Relaxed surfaces of ScAlNiCu (F-43m)

Miller indices refer to the conventional cell with roughly a = 6.1 Å. A slab's termination, or an adsorbate's site, needn't be the most stable one. Unless it was free, the lattice is the bulk crystal's, which may come from another functional.

A (110) slab (7 Al, 7 Cu, 7 Ni and 7 Sc atoms), relaxed in r2SCAN:
28
Lattice="4.3033 0 0 0 6.0859 0 0 0 27.81" pbc="T T F"
Sc 0 0.059 7.253
Al 0 3.028 7.537
Cu 2.152 4.427 7.531
Ni 2.152 1.698 7.631
Ni 0 4.704 9.422
Al 2.152 0.007 9.509
Cu 0 1.424 9.527
Sc 2.152 3.059 9.681
Sc 0 6.051 11.706
Ni 2.152 1.492 11.77
Al 0 3.011 11.765
Cu 2.152 4.564 11.822
Cu 0 1.446 13.905
Sc 2.152 3.008 13.905
Ni 0 4.578 13.905
Al 2.152 6.069 13.905
Ni 2.152 1.492 16.04
Al 0 3.011 16.045
Cu 2.152 4.564 15.988
Sc 0 6.051 16.104
Sc 2.152 3.059 18.129
Al 2.152 0.007 18.301
Cu 0 1.424 18.283
Ni 0 4.704 18.388
Ni 2.152 1.698 20.179
Al 0 3.028 20.273
Cu 2.152 4.427 20.279
Sc 0 0.059 20.557

A (111) slab (4 Al, 4 Cu, 4 Ni and 4 Sc atoms), relaxed in r2SCAN with the first 6 atoms held:
16
Lattice="4.3033 0 0 -2.1517 3.7268 0 0 0 28.0763" pbc="T T F"
Al 2.152 1.242 11.842
Ni 0 0 12.721
Sc 0 2.485 13.599
Cu 2.152 1.242 14.477
Al 0 0 15.356
Ni 0 2.485 16.234
Cu 0 0 7.636
Al 0 2.485 8.352
Ni 2.152 1.242 8.778
Sc 0 0 10.062
Cu 0 2.485 11.053
Sc 2.152 1.242 17.118
Cu 0 0 18.078
Al 0 2.485 18.949
Ni 2.152 1.242 19.644
Sc 0 0 20.662

A (331) slab (8 Al, 8 Cu, 8 Ni and 8 Sc atoms), relaxed in r2SCAN with the first 12 atoms held:
32
Lattice="4.3033 0 0 2.1517 9.3789 0 0 0 25.7205" pbc="T T F"
Ni 2.152 8.392 10.94
Sc 4.303 6.911 11.29
Cu 2.152 5.43 11.639
Al 4.303 3.949 11.988
Ni 2.152 2.468 12.337
Sc 4.303 0.987 12.686
Cu 4.303 8.885 13.035
Al 2.152 7.404 13.384
Ni 4.303 5.924 13.733
Sc 2.152 4.443 14.082
Cu 4.303 2.962 14.431
Al 2.152 1.481 14.78
Cu 2.152 4.326 7.665
Al 4.303 2.965 7.942
Sc 4.303 0.021 8.342
Ni 2.152 1.657 8.34
Cu 4.303 7.825 8.918
Ni 4.303 5.157 9.153
Al 2.152 6.422 9.191
Sc 2.152 3.5 9.948
Cu 4.303 1.844 10.24
Al 2.152 0.463 10.534
Ni 4.303 0.175 15.23
Sc 4.303 7.898 15.409
Cu 2.152 6.359 15.827
Al 4.303 4.939 16.196
Ni 2.152 3.528 16.458
Sc 4.303 2.095 17.027
Cu 2.152 0.382 17.128
Al 2.152 8.327 17.468
Ni 4.303 6.963 17.659
Sc 2.152 5.377 18.214

A (210) slab (16 Al, 16 Cu, 16 Ni and 16 Sc atoms), relaxed in r2SCAN:
64
Lattice="6.0859 0 0 0 13.6084 0 0 0 25.7867" pbc="T T F"
Sc 0.028 13.546 7.475
Al 3.08 13.258 7.685
Cu 4.908 4.891 8.204
Ni 1.423 4.731 8.366
Cu 1.415 11.458 8.394
Sc 3.046 2.623 8.463
Ni 4.65 11.532 8.461
Cu 2.187 7.1 8.655
Al 6.081 2.727 8.828
Sc 0.118 9.119 8.789
Al 3.107 9.565 8.813
Ni 1.519 0.641 9.407
Cu 4.574 0.643 9.499
Ni 4.458 7.415 9.571
Al 3.214 5.248 10.007
Sc 0.198 5.565 10.252
Sc 3.029 12.166 10.347
Al 6.05 12.238 10.284
Cu 1.679 3.251 10.61
Ni 4.472 3.289 10.745
Cu 4.594 10.05 10.793
Ni 1.298 10.207 10.902
Sc 2.708 8.029 11.287
Al 3.035 1.312 11.481
Sc 0.025 1.373 11.522
Al 5.919 8.156 11.61
Cu 4.517 6.174 12.2
Cu 1.418 12.86 12.332
Ni 4.594 12.988 12.284
Ni 1.154 6.227 12.541
Sc 2.891 4.144 12.795
Al 5.974 4.106 12.835
Sc 5.934 10.826 12.992
Al 2.931 10.863 12.951
Ni 4.197 8.742 13.246
Ni 1.552 1.982 13.502
Cu 4.461 2.109 13.455
Cu 1.474 8.795 13.586
Al 2.876 6.814 14.177
Al 6.078 0.049 14.306
Sc 3.068 13.596 14.264
Sc 5.751 6.94 14.5
Ni 4.341 4.762 14.885
Cu 1.551 4.919 14.994
Ni 1.429 11.68 15.042
Cu 4.722 11.718 15.177
Sc 6.072 2.803 15.44
Al 3.007 2.731 15.503
Sc 3.241 9.404 15.534
Al 0.171 9.721 15.779
Ni 1.415 7.554 16.216
Cu 1.531 0.718 16.288
Ni 4.562 0.72 16.38
Al 0.064 5.404 16.974
Sc 3.161 5.85 16.997
Al 3.038 12.242 16.958
Cu 5.23 7.869 17.131
Ni 1.607 3.437 17.326
Sc 0.003 12.346 17.323
Cu 4.458 3.511 17.393
Ni 4.466 10.239 17.421
Cu 1.865 10.078 17.583
Al 0.037 1.711 18.101
Sc 3.071 1.423 18.311
